Relaxed point defects in NiV3O6 (Ia-3)

Each is one defect in a periodic cell, named by the atoms that it adds and removes. Nearby atoms may have rearranged, and its site needn't be the most stable one. Unless it was free, the lattice is the bulk crystal's, which may come from another functional.

One O vacancy (Ni8O47V24, net moment 26 μB), relaxed in r2SCAN:
79
Lattice="0 0 -9.2867 0 9.2867 0 9.2867 0 0" pbc="T T T"
V 6.973 0.28 -9.278
V 2.314 4.365 -9.259
V 2.311 9.003 -9.265
V 4.628 2.324 -9.004
V 0.004 6.963 -8.996
O 6.002 3.546 -8.265
O 1.365 5.752 -8.318
O 7.922 8.188 -8.312
O 3.281 1.107 -8.188
O 5.582 6.066 -8.22
O 3.668 7.853 -8.215
O 8.34 1.418 -8.149
O 0.936 3.25 -8.14
O 5.796 0.947 -7.906
O 3.477 3.671 -7.87
O 8.149 5.593 -7.895
O 1.122 8.337 -7.863
V 4.428 9.199 -7.053
Ni 2.283 2.332 -6.975
Ni 6.957 2.296 -6.957
V 0.238 4.645 -6.959
V 4.91 4.629 -6.988
Ni 6.973 6.949 -6.967
Ni 2.316 6.965 -6.973
V 9.025 9.284 -6.977
O 3.493 5.637 -6.063
O 5.812 8.313 -6.06
O 1.191 0.977 -6.027
O 8.111 3.663 -6.022
O 5.333 2.997 -5.77
O 0.946 6.04 -5.771
O 8.349 7.872 -5.77
O 5.982 5.67 -5.659
O 3.284 8.287 -5.685
O 7.947 1.091 -5.62
O 1.37 3.531 -5.587
V 4.636 6.983 -4.972
V 9.278 2.329 -4.892
V 2.32 4.936 -4.675
V 2.216 0.213 -4.628
V 6.996 4.378 -4.618
V 6.998 8.999 -4.636
V 9.26 6.942 -4.352
V 4.761 2.409 -4.207
O 6.122 1.137 -3.692
O 3.259 3.57 -3.656
O 7.836 5.747 -3.678
O 1.427 8.163 -3.677
O 3.672 6.08 -3.559
O 5.611 7.914 -3.562
O 3.588 1.001 -3.523
O 0.961 1.392 -3.504
O 8.339 3.26 -3.489
O 1.089 5.625 -3.265
O 8.203 8.296 -3.257
O 5.763 3.692 -3.232
V 0.3 0.009 -2.3
Ni 2.339 2.345 -2.346
Ni 7.001 2.325 -2.275
V 4.315 4.722 -2.318
V 9.011 4.661 -2.296
Ni 2.322 6.977 -2.312
Ni 6.95 6.974 -2.327
V 4.924 9.282 -2.346
O 8.227 0.98 -1.353
O 1.1 3.645 -1.362
O 5.749 5.586 -1.41
O 3.536 8.367 -1.421
O 5.601 1.39 -1.128
O 3.686 3.266 -1.1
O 8.306 6.052 -1.107
O 0.963 7.898 -1.092
O 1.496 1.104 -0.966
O 3.233 5.775 -0.967
O 6.035 8.171 -0.976
O 7.865 3.544 -0.894
V 0.044 2.298 -0.277
V 4.665 6.962 -0.301
V 6.962 4.932 -0.027
